Relaxed structures from a DFT study of an O vacancy near the interface of amorphous Al2O3 on amorphous InGaZn4O7

They can include metastable forms and reference structures, such as a clean host or a free molecule. Learned potentials proposed many of the starting structures, and made any amorphous part.

A reaction's end (Al52Ga11HIn11O154Zn44, charge +1), relaxed in r2SCAN:
273
Lattice="11 0 0 0 11 0 0 0 25.5228" pbc="T T T"
Al 3.603 1.335 0.037
Zn 3.56 4.392 0.053
Zn 0.537 1.331 0.206
O 5.562 3.966 0.162
Al 10.63 4.587 0.339
Zn 2.26 6.925 0.324
O 8.514 7.633 0.267
Zn 5.031 8.595 0.334
Ga 6.641 0.479 0.49
Zn 10.509 7.903 0.482
In 7.332 5.7 0.555
O 6.996 9.705 0.561
O 3.165 8.813 0.766
Zn 8.609 2.306 1.39
O 2.96 5.587 1.445
O 5.929 7.153 1.374
O 3.954 1.863 1.691
O 10.409 1.561 1.839
O 7.745 4.015 2.031
O 6.874 1.38 2.09
O 10.764 4.501 2.146
O 0.812 7.598 2.138
In 7.686 8.443 2.11
In 5.669 3.165 2.291
Zn 4.42 6.498 2.426
Zn 1.32 5.71 2.589
Zn 2.346 8.891 2.597
Zn 10.737 10.88 2.791
O 9.537 9.352 2.895
Ga 3.049 0.932 3.048
O 1.674 10.666 3.017
Zn 0.335 2.749 3.174
O 8.228 6.715 3.161
O 4.83 4.825 3.335
In 8.992 4.713 3.603
O 3.739 7.909 3.61
O 6.936 9.62 3.633
Zn 10.575 7.797 3.681
Zn 6.346 0.594 3.806
O 2.166 2.433 3.771
O 4.426 10.955 3.764
O 5.476 2.449 4.416
O 1.981 5.47 4.432
Zn 5.194 9.002 4.405
Ga 8.657 10.04 4.55
O 10.236 3.308 4.738
In 3.391 3.83 4.708
O 10.304 0.13 4.788
Zn 5.692 5.677 4.861
O 10.02 6.202 4.904
Ga 8.066 6.952 5.047
O 0.897 8.391 5.01
Zn 2.572 7.324 5.109
O 7.705 0.458 5.341
O 7.574 4.958 5.256
Zn 1.061 10.35 5.309
O 6.268 7.387 5.406
Zn 4.423 0.667 5.618
O 8.906 8.533 5.608
In 0.409 4.877 5.748
Zn 9.482 1.584 5.896
O 2.57 0.379 6.071
O 4.679 4.572 6.148
In 6.491 3.228 6.189
O 5.082 9.82 6.197
O 1.865 3.628 6.647
O 3.378 7.761 6.802
In 10.69 8.13 6.833
Zn 6.685 10.825 6.91
Zn 1.582 1.684 6.971
O 5.471 1.504 7.085
O 8.228 2.445 7.173
H 8.762 4.91 7.237
Zn 5.446 8.147 7.154
Zn 3.038 9.698 7.288
O 0.731 6.274 7.369
O 0.972 9.693 7.39
O 10.774 1.541 7.548
Zn 4.725 5.11 8.012
O 9.026 4.949 8.173
Zn 2.486 6.889 8.228
O 6.337 4.079 8.313
O 6.873 9.647 8.416
Zn 9.784 2.944 8.476
Ga 1.991 3.871 8.512
O 5.63 6.784 8.492
Zn 4.25 1.227 8.575
Zn 0.162 10.923 8.63
Zn 7.005 2.316 8.771
In 8.628 8.563 8.804
O 2.581 2.166 8.897
Zn 10.576 5.886 8.923
O 3.962 10.337 8.899
Zn 7.27 5.635 8.98
O 3.136 5.147 9.133
O 0.363 4.047 9.379
O 9.603 10.27 9.683
O 5.716 1.428 9.928
O 2.472 7.755 9.896
O 8.652 2.245 10.047
Zn 5.843 10.271 10.041
O 1.263 0.004 10.247
O 7.686 7.121 10.204
Zn 5.638 7.393 10.332
O 10.594 7.01 10.436
In 2.949 9.671 10.645
Ga 8.67 0.473 10.768
In 2.17 1.74 10.998
Zn 3.545 5.136 11.208
Ga 1.243 7.295 11.153
O 4.886 8.914 11.234
Ga 5.387 2.433 11.413
Ga 8.349 3.471 11.43
O 6.586 3.884 11.379
Zn 0.41 4.443 11.362
Zn 10.857 10.03 11.372
O 7.223 10.614 11.392
O 3.725 3.216 11.531
O 9.517 4.838 11.66
Zn 8.982 7.07 11.666
O 3.542 0.367 11.814
O 5.025 6.207 11.863
O 9.912 0.547 12.105
O 1.777 5.741 12.067
O 1.27 8.884 12.058
O 0.774 2.731 12.189
O 9.422 8.749 12.602
Zn 6.457 5.327 12.789
Zn 4.775 7.887 12.949
O 8.43 2.51 13.02
Zn 7.766 9.694 12.993
O 5.613 1.637 13.17
Ga 10.249 2.014 13.182
Al 4.12 0.522 13.441
O 8.046 6.281 13.506
Zn 9.71 5.327 13.668
Zn 0.028 8.627 13.658
O 3.045 7.523 13.845
Al 2.027 6.064 14.01
Zn 4.317 3.253 14.07
O 0.215 6.685 14.142
O 6.401 8.366 14.062
Ga 7.046 2.374 14.216
Zn 1.621 2.688 14.153
O 2.748 4.419 14.226
O 3.204 1.635 14.344
O 10.477 3.747 14.343
O 6.205 4.088 14.333
O 4.245 9.961 14.324
O 0.241 1.262 14.464
O 7.219 10.698 14.607
O 1.254 9.617 14.845
Al 7.615 7.327 14.917
Al 2.874 8.897 14.932
Al 5.815 9.771 15.238
Al 0.38 10.986 15.578
O 7.778 1.892 15.833
O 9.11 7.81 15.787
O 1.777 6.013 15.922
Al 8.13 0.185 16.014
Al 5.889 4.8 16.05
O 4.332 5.708 15.992
Al 0.136 6.739 15.988
O 9.712 10.419 15.957
O 4.603 3.256 16.148
Al 10.734 3.779 16.075
Al 2.943 4.455 16.128
O 1.471 3.263 16.234
O 6.827 6.394 16.165
O 5.323 0.163 16.544
O 10.089 5.421 16.543
O 3.192 8.392 16.583
O 6.399 8.909 16.678
O 7.372 4.176 16.991
Al 9.735 8.957 16.966
O 0.889 0.527 17.091
Al 4.83 1.788 17.102
O 0.334 8.188 17.054
O 9.837 2.884 17.233
Al 3.517 6.506 17.401
Al 1.602 2.003 17.512
Al 8.557 5.367 17.523
Al 7.941 2.56 17.556
O 7.724 10.998 17.748
Al 6.422 7.458 17.764
Al 1.92 8.645 17.819
O 3.271 1.537 17.923
O 3.038 4.743 17.906
Al 6.064 10.245 17.97
O 6.151 2.335 18.216
O 5.036 6.533 18.407
O 7.786 6.606 18.534
O 2.42 7.195 18.624
O 9.47 9.42 18.663
O 2.212 10.024 18.838
O 1.083 2.941 18.911
O 5.941 8.81 19.05
O 8.782 1.899 19.095
Al 10.195 3.071 19.094
O 9.164 4.573 19.081
Al 8.926 0.133 19.245
Al 3.306 0.348 19.242
O 5.067 0.128 19.318
Al 2.482 4.186 19.456
Al 5.712 3.098 19.725
O 3.907 3.105 20.081
O 6.439 4.691 20.052
O 1.114 5.282 20.069
Al 8.17 5.616 20.134
Al 5.176 5.932 20.064
O 0.71 8.398 20.149
Al 9.984 8.5 20.064
O 10.659 0.235 20.266
Al 2 6.953 20.327
Al 1.171 10.131 20.417
O 9.31 6.991 20.457
Al 5.004 8.652 20.548
O 3.553 5.581 20.624
O 7.737 10.796 20.563
O 2.426 0.422 20.792
Al 6.084 0.341 20.851
O 10.519 3.013 20.941
O 3.278 8.34 20.973
O 5.859 2.06 21.148
O 5.832 7.169 21.168
Al 0.556 4.345 21.425
Al 10.727 1.412 21.672
O 9.498 9.17 21.655
O 5.276 9.981 21.654
Al 4.188 2.616 21.826
O 8.368 5.522 22.005
O 2.174 3.744 22.054
O 1.804 6.625 22.136
Al 9.01 7.274 22.184
Al 8.377 10.457 22.24
O 0.932 10.053 22.371
O 9.224 1.093 22.534
Al 3.258 5.334 22.497
Al 2.324 0.308 22.589
Al 2.939 8.069 22.74
O 3.929 1.141 22.784
O 4.669 4.064 22.785
O 6.818 0.307 23.001
O 1.044 1.609 22.953
O 10.776 4.787 22.975
Al 5.938 7.224 23.043
O 7.62 7.895 23.026
O 4.178 6.829 23.147
Al 8.939 4.56 23.325
O 10.406 7.47 23.283
O 7.532 3.355 23.37
Al 10.592 9.287 23.381
Al 5.051 10.556 23.382
Al 7.884 1.64 23.54
O 3.238 9.834 23.493
Al 0.791 6.346 23.66
Al 1.628 3.262 23.789
Al 6.006 4.182 23.924
O 8.936 9.9 23.918
O 2.263 5.092 24.096
O 6.483 5.849 24.108
O 5.736 8.849 24.081
O 1.903 7.858 24.216
Al 7.69 8.824 24.579
O 3.023 2.744 24.77
Al 2.087 9.559 25.006
O 5.035 0.399 25.085
O 0.383 3.168 25.134
O 9.02 4.731 25.113
O 0.266 9.52 25.103
O 8.011 1.465 25.265
O 0.32 6.145 25.442
O 2.153 0.314 25.5

A reaction's end (Al52Ga11HIn11O154Zn44, charge +1), relaxed in r2SCAN:
273
Lattice="11 0 0 0 11 0 0 0 25.5228" pbc="T T T"
O 2.166 0.3 0.025
Zn 3.557 4.372 0.039
Al 3.605 1.334 0.053
Zn 0.539 1.305 0.214
O 5.501 3.868 0.168
O 8.547 7.747 0.18
Al 10.666 4.562 0.339
Zn 2.256 6.934 0.344
Zn 10.506 7.884 0.411
Zn 5.077 8.623 0.384
Ga 6.631 0.484 0.51
O 6.988 9.713 0.602
In 7.546 5.805 0.65
O 3.192 8.814 0.79
Zn 8.614 2.277 1.417
O 2.973 5.578 1.438
O 6 7.181 1.44
O 3.947 1.849 1.714
O 10.411 1.519 1.86
O 7.74 3.953 2.041
O 6.87 1.337 2.129
O 10.832 4.448 2.135
O 0.85 7.585 2.083
In 7.736 8.435 2.138
In 5.686 3.156 2.273
Zn 4.45 6.487 2.369
Zn 1.335 5.685 2.564
O 8.69 6.578 2.557
Zn 2.341 8.867 2.618
Zn 10.686 10.871 2.85
O 9.521 9.324 3.042
Ga 3.056 0.919 3.057
O 1.663 10.657 3.068
Zn 0.332 2.759 3.167
O 4.832 4.825 3.311
Zn 10.475 7.632 3.504
In 8.948 4.776 3.59
O 3.783 7.874 3.614
O 6.958 9.53 3.716
Zn 6.356 0.55 3.837
O 2.153 2.4 3.813
O 4.42 10.928 3.798
O 5.445 2.434 4.419
O 1.907 5.453 4.447
Zn 5.214 8.96 4.442
O 10.203 3.357 4.71
In 3.388 3.839 4.662
Ga 8.653 9.934 4.702
Zn 5.7 5.739 4.793
O 0.949 8.383 4.818
O 10.294 0.103 4.863
O 9.912 6.303 5.032
Zn 2.612 7.267 5.069
O 7.516 4.949 5.169
Zn 1.117 10.357 5.172
O 7.678 0.387 5.399
O 6.345 7.357 5.536
Zn 4.386 0.628 5.642
In 0.331 4.849 5.766
Zn 9.45 1.553 5.926
Ga 8.101 6.759 5.88
O 8.891 8.578 5.993
O 2.524 0.328 6.131
O 4.631 4.647 6.081
In 6.46 3.242 6.152
O 5.008 9.757 6.235
In 10.834 8.057 6.569
O 1.807 3.639 6.678
O 3.264 7.694 6.826
Zn 6.64 10.761 6.937
Zn 1.545 1.69 6.966
O 5.468 1.455 7.081
O 8.231 2.501 7.129
Zn 5.413 8.121 7.225
Zn 2.985 9.643 7.309
O 0.899 9.567 7.441
O 0.461 6.236 7.467
H 8.357 6.464 7.477
O 10.751 1.537 7.591
Zn 4.661 5.109 7.957
O 6.241 4.034 8.194
Zn 2.327 6.844 8.238
Zn 9.712 2.917 8.508
Ga 1.988 3.849 8.535
O 5.588 6.741 8.539
O 6.739 9.58 8.451
Zn 4.25 1.227 8.564
Zn 0.154 10.894 8.616
Zn 6.99 2.332 8.737
Zn 7.277 5.635 8.798
O 2.593 2.148 8.892
O 3.864 10.345 8.922
O 3.104 5.166 9.12
Zn 10.362 5.708 9.09
O 8.82 4.566 9.298
O 0.425 4.013 9.466
In 8.224 8.832 9.674
O 9.614 10.326 9.718
O 2.374 7.746 9.884
O 5.726 1.406 9.954
O 8.57 2.136 10.06
Zn 5.639 10.31 10.068
O 1.211 0.031 10.274
O 10.425 7.223 10.258
O 7.545 7.059 10.407
Zn 5.484 7.281 10.376
In 2.86 9.64 10.675
Ga 8.626 0.518 10.873
In 2.196 1.746 10.995
Ga 8.428 3.755 11.085
Ga 1.071 7.321 11.08
Zn 3.458 5.16 11.209
O 4.804 8.879 11.234
O 7.332 10.249 11.205
O 6.609 3.978 11.311
Ga 5.436 2.532 11.377
Zn 0.459 4.402 11.443
O 3.732 3.238 11.504
Zn 10.861 10.129 11.461
O 3.539 0.338 11.792
O 9.639 4.966 11.832
Zn 8.995 6.923 11.767
O 4.93 6.181 11.941
O 1.701 5.815 12.047
O 1.201 8.873 12.053
O 0.749 2.667 12.192
O 9.759 0.471 12.287
O 9.395 8.67 12.601
O 8.441 2.684 12.848
Zn 6.45 5.338 12.773
Zn 4.732 7.884 12.983
Zn 7.768 9.608 13.046
O 5.682 1.63 13.082
Ga 10.181 2.069 13.2
Al 4.167 0.545 13.398
O 7.998 6.255 13.593
Zn 10.995 8.606 13.685
Zn 9.656 5.306 13.814
O 3.004 7.551 13.865
Al 1.999 6.091 14.029
Ga 7.115 2.454 14.102
Zn 4.313 3.301 14.052
O 6.354 8.348 14.086
Zn 1.61 2.664 14.166
O 2.709 4.437 14.211
O 0.199 6.688 14.203
O 3.244 1.676 14.271
O 6.173 4.096 14.317
O 4.234 9.991 14.315
O 0.221 1.269 14.441
O 10.477 3.728 14.392
O 7.199 10.666 14.58
O 1.228 9.636 14.827
Al 2.852 8.936 14.936
Al 7.565 7.327 14.97
Al 5.786 9.775 15.255
Al 0.358 0.001 15.565
O 7.802 1.909 15.741
O 9.06 7.821 15.818
O 9.698 10.42 15.935
Al 8.121 0.2 15.964
O 4.323 5.706 15.996
O 1.789 6.012 15.959
Al 0.156 6.73 16.039
O 4.583 3.261 16.143
Al 10.747 3.771 16.113
Al 2.942 4.451 16.137
Al 5.879 4.79 16.056
O 1.483 3.252 16.245
O 6.793 6.389 16.214
O 5.324 0.166 16.541
O 10.091 5.418 16.571
O 3.18 8.426 16.581
O 6.397 8.915 16.689
O 7.386 4.163 16.97
Al 9.718 8.97 16.966
O 0.885 0.529 17.076
Al 4.824 1.792 17.091
O 0.323 8.203 17.061
O 9.836 2.863 17.244
Al 3.511 6.498 17.412
Al 1.602 1.995 17.53
Al 7.944 2.533 17.526
Al 8.545 5.363 17.542
O 7.731 0.047 17.712
Al 6.416 7.465 17.791
Al 1.916 8.659 17.826
O 3.274 1.534 17.924
O 3.046 4.736 17.92
Al 6.079 10.26 17.976
O 6.151 2.34 18.191
O 5.024 6.549 18.429
O 7.78 6.606 18.554
O 2.414 7.201 18.622
O 9.455 9.434 18.663
O 2.215 10.038 18.839
O 1.08 2.942 18.919
O 8.764 1.913 19.105
Al 10.185 3.073 19.108
O 9.166 4.58 19.092
O 5.961 8.823 19.064
Al 8.931 0.15 19.243
Al 3.321 0.35 19.249
O 5.082 0.14 19.321
Al 2.497 4.186 19.479
Al 5.73 3.093 19.715
O 6.447 4.688 20.048
O 3.928 3.1 20.093
O 1.121 5.292 20.069
Al 5.182 5.926 20.078
O 0.712 8.409 20.137
Al 9.983 8.506 20.061
Al 8.172 5.622 20.151
O 10.661 0.251 20.259
Al 2.007 6.96 20.331
Al 1.172 10.142 20.417
O 9.319 6.995 20.468
O 3.558 5.573 20.633
Al 5.024 8.641 20.565
O 7.741 10.8 20.554
O 2.434 0.426 20.788
Al 6.092 0.343 20.865
O 10.52 3.025 20.945
O 3.293 8.334 20.978
O 5.892 2.067 21.146
O 5.843 7.156 21.186
Al 0.56 4.356 21.425
O 9.509 9.184 21.65
Al 10.73 1.424 21.672
O 5.283 9.979 21.661
Al 4.239 2.625 21.841
O 2.176 3.75 22.048
O 8.36 5.538 22.025
O 1.817 6.632 22.142
Al 9.014 7.288 22.194
Al 8.388 10.477 22.229
O 0.942 10.058 22.356
O 9.22 1.12 22.526
Al 3.272 5.328 22.509
Al 2.339 0.311 22.579
Al 2.956 8.066 22.75
O 3.95 1.141 22.773
O 4.698 4.075 22.813
O 1.053 1.603 22.941
O 6.821 0.316 22.998
O 10.777 4.8 22.97
O 7.618 7.925 23.014
Al 5.958 7.211 23.084
O 4.195 6.825 23.161
Al 8.943 4.566 23.336
O 10.42 7.485 23.285
O 7.538 3.368 23.4
Al 10.601 9.306 23.372
Al 5.055 10.56 23.389
O 3.242 9.841 23.499
Al 7.886 1.65 23.554
Al 0.802 6.344 23.658
Al 1.627 3.246 23.777
O 8.946 9.94 23.901
Al 6.023 4.202 23.999
O 2.268 5.08 24.095
O 5.744 8.862 24.103
O 6.512 5.868 24.213
O 1.921 7.857 24.229
Al 7.686 8.879 24.561
O 3.001 2.717 24.767
Al 2.107 9.557 25.021
O 5.035 0.402 25.092
O 0.376 3.133 25.116
O 9.06 4.725 25.121
O 0.282 9.535 25.089
O 8.005 1.458 25.282
O 0.334 6.128 25.431

A reaction's end (Al52Ga11HIn11O154Zn44, charge +1), relaxed in r2SCAN:
273
Lattice="11 0 0 0 11 0 0 0 25.5228" pbc="T T T"
Al 3.612 1.341 0.04
Zn 3.571 4.392 0.022
O 8.546 7.747 0.141
Zn 0.524 1.274 0.164
O 5.535 3.9 0.159
Al 10.656 4.542 0.319
Zn 2.224 6.962 0.392
Zn 10.489 7.877 0.38
Zn 5.054 8.633 0.36
Ga 6.631 0.474 0.495
In 7.521 5.787 0.63
O 6.991 9.71 0.594
O 3.186 8.843 0.802
Zn 8.639 2.24 1.422
O 2.987 5.571 1.429
O 5.962 7.196 1.376
O 3.98 1.855 1.699
O 10.421 1.466 1.818
O 0.892 7.573 2.03
O 6.867 1.295 2.132
O 7.777 3.871 2.075
O 10.846 4.406 2.105
In 7.72 8.401 2.115
In 5.734 3.142 2.245
Zn 4.462 6.48 2.34
O 8.535 6.501 2.447
Zn 1.326 5.645 2.543
Zn 2.336 8.89 2.642
Zn 10.674 10.825 2.822
Ga 3.074 0.935 3.041
O 9.515 9.271 3.016
O 1.671 10.702 3.034
Zn 0.344 2.71 3.104
O 4.953 4.848 3.293
Zn 10.566 7.664 3.503
In 8.961 4.814 3.584
O 3.808 7.859 3.617
O 6.961 9.435 3.749
Zn 6.396 0.435 3.789
O 2.182 2.428 3.791
O 4.442 10.923 3.788
O 2.039 5.388 4.378
O 5.393 2.437 4.453
Zn 5.179 8.976 4.482
In 3.518 3.828 4.598
O 10.192 3.227 4.674
O 10.228 6.158 4.704
O 1.011 8.507 4.69
Ga 8.69 9.825 4.73
O 10.26 0.077 4.824
Zn 5.762 5.811 4.785
Zn 2.602 7.225 4.979
O 7.566 5.032 5.206
Zn 1.116 10.474 5.166
O 7.672 0.3 5.374
Zn 4.408 0.728 5.601
In 0.414 4.714 5.598
O 6.276 7.434 5.653
Zn 9.463 1.571 5.838
O 9.071 8.415 5.958
O 2.551 0.471 6.095
In 6.502 3.302 6.114
O 4.696 4.68 6.086
Ga 7.958 6.821 6.245
O 4.827 9.764 6.281
In 0.166 8.048 6.562
O 1.835 3.739 6.757
O 2.423 7.642 6.835
Zn 6.639 10.896 6.94
Zn 1.567 1.78 6.993
O 5.467 1.517 7.12
O 8.18 2.421 7.086
H 9.834 6.02 7.199
Zn 5.641 8.351 7.334
Zn 2.924 9.7 7.255
O 0.85 9.813 7.32
O 10.805 6.049 7.379
O 10.754 1.63 7.571
Zn 4.804 5.108 7.975
O 6.417 4.168 8.18
Zn 9.628 2.891 8.447
O 6.807 9.635 8.402
Zn 7.632 5.711 8.494
Zn 3.075 6.998 8.472
O 5.074 7.004 8.545
Zn 4.213 1.187 8.563
Ga 2.063 3.923 8.598
Zn 0.139 10.998 8.626
Zn 6.927 2.372 8.738
O 2.608 2.182 8.915
O 3.859 10.306 8.918
O 3.277 5.125 9.221
O 8.908 4.487 9.312
Zn 10.443 5.646 9.376
O 0.593 4.099 9.64
In 8.31 8.797 9.605
O 9.634 10.339 9.713
O 2.255 7.845 9.904
O 5.693 1.405 9.957
O 8.511 2.107 10.049
Zn 5.64 10.297 10.082
O 1.207 0.073 10.283
O 7.536 7.011 10.251
O 10.38 7.282 10.32
Zn 5.552 7.259 10.411
In 2.856 9.673 10.707
Ga 8.603 0.493 10.857
In 2.189 1.783 11.007
Ga 8.416 3.728 11.09
Ga 1.039 7.363 11.145
O 4.803 8.878 11.241
O 7.341 10.186 11.158
O 6.597 3.952 11.323
Zn 3.477 5.148 11.281
Ga 5.429 2.507 11.404
Zn 10.872 10.176 11.478
O 3.736 3.232 11.603
Zn 0.495 4.407 11.61
O 3.53 0.361 11.807
O 9.625 4.972 11.826
Zn 8.912 6.93 11.781
O 4.951 6.192 11.964
O 1.714 5.861 12.091
O 1.176 8.919 12.108
O 0.742 2.636 12.249
O 9.716 0.47 12.291
O 9.352 8.657 12.628
Zn 6.441 5.302 12.791
O 8.426 2.688 12.857
Zn 4.721 7.897 12.996
Zn 7.742 9.621 13.042
O 5.683 1.599 13.094
Ga 10.153 2.058 13.226
Al 4.157 0.544 13.418
O 7.978 6.257 13.584
Zn 10.949 8.619 13.717
Zn 9.643 5.318 13.822
O 2.999 7.563 13.882
Zn 4.283 3.307 14.044
Ga 7.1 2.439 14.113
Al 1.995 6.106 14.06
O 6.345 8.358 14.088
Zn 1.597 2.629 14.205
O 2.68 4.436 14.221
O 0.185 6.693 14.214
O 3.24 1.667 14.305
O 6.154 4.079 14.325
O 4.223 9.989 14.325
O 10.453 3.731 14.397
O 0.179 1.258 14.473
O 7.186 10.679 14.578
O 1.21 9.636 14.856
Al 7.551 7.333 14.971
Al 2.837 8.944 14.954
Al 5.78 9.781 15.26
Al 0.334 10.993 15.597
O 7.801 1.909 15.745
O 9.057 7.805 15.816
O 9.676 10.402 15.941
Al 8.108 0.197 15.97
O 4.303 5.703 15.99
O 1.777 6.019 15.973
O 4.567 3.262 16.147
Al 10.731 3.767 16.119
Al 2.93 4.444 16.145
Al 5.862 4.789 16.062
Al 0.14 6.731 16.051
O 6.765 6.393 16.2
O 1.467 3.246 16.251
O 5.317 0.166 16.543
O 10.082 5.413 16.576
O 3.169 8.426 16.593
O 6.419 8.924 16.685
O 7.377 4.166 16.968
Al 9.696 8.957 16.976
O 0.851 0.535 17.105
Al 4.811 1.793 17.093
O 0.306 8.2 17.076
O 9.821 2.864 17.253
Al 3.496 6.497 17.41
Al 1.587 1.995 17.547
Al 7.932 2.532 17.532
Al 8.542 5.355 17.552
O 7.723 0.062 17.717
Al 6.405 7.465 17.783
Al 1.903 8.654 17.843
O 3.261 1.53 17.922
O 3.034 4.733 17.922
Al 6.076 10.267 17.983
O 6.139 2.346 18.186
O 5.017 6.54 18.416
O 7.774 6.61 18.542
O 2.408 7.196 18.626
O 9.438 9.437 18.665
O 2.216 10.04 18.838
O 1.069 2.95 18.927
O 5.936 8.822 19.05
O 8.751 1.921 19.116
Al 10.173 3.076 19.118
O 9.159 4.585 19.1
Al 8.927 0.157 19.247
O 5.083 0.149 19.321
Al 3.321 0.351 19.252
Al 2.49 4.192 19.488
Al 5.724 3.095 19.714
O 6.441 4.692 20.042
O 3.923 3.1 20.086
O 1.112 5.297 20.072
Al 5.173 5.927 20.07
O 0.708 8.415 20.121
Al 9.979 8.513 20.059
Al 8.162 5.631 20.153
O 10.658 0.257 20.252
Al 2 6.962 20.335
Al 1.17 10.146 20.415
O 9.307 7.005 20.461
O 7.736 10.794 20.55
O 3.55 5.573 20.627
Al 5.01 8.643 20.558
O 2.431 0.432 20.786
Al 6.092 0.347 20.875
O 10.512 3.027 20.951
O 3.283 8.334 20.976
O 5.886 2.073 21.143
O 5.837 7.159 21.169
Al 0.554 4.358 21.427
O 9.518 9.192 21.647
Al 10.729 1.424 21.672
O 5.272 9.981 21.651
Al 4.229 2.626 21.836
O 2.175 3.746 22.037
O 8.359 5.545 22.018
O 1.814 6.638 22.142
Al 9.015 7.292 22.192
Al 8.384 10.473 22.225
O 0.942 10.058 22.346
O 9.218 1.117 22.519
Al 3.27 5.33 22.505
Al 2.338 0.308 22.579
O 3.947 1.14 22.767
O 4.695 4.078 22.802
Al 2.952 8.065 22.754
O 1.054 1.599 22.938
O 6.815 0.319 22.978
O 10.771 4.808 22.964
O 7.613 7.95 22.983
Al 5.958 7.22 23.067
O 4.196 6.826 23.15
Al 8.94 4.565 23.326
O 10.423 7.491 23.282
O 7.536 3.365 23.373
Al 10.599 9.313 23.364
Al 5.05 10.557 23.38
Al 7.882 1.65 23.544
O 3.24 9.836 23.491
Al 0.806 6.343 23.663
Al 1.637 3.245 23.774
O 8.944 9.948 23.895
Al 6.031 4.208 23.973
O 2.265 5.075 24.082
O 5.742 8.87 24.088
O 6.524 5.873 24.174
O 1.926 7.852 24.242
Al 7.683 8.882 24.55
O 3.022 2.731 24.758
Al 2.109 9.56 25.021
O 5.037 0.402 25.077
O 0.374 3.118 25.092
O 9.046 4.704 25.109
O 0.283 9.548 25.078
O 7.991 1.464 25.273
O 0.32 6.113 25.421
O 2.175 0.31 25.514
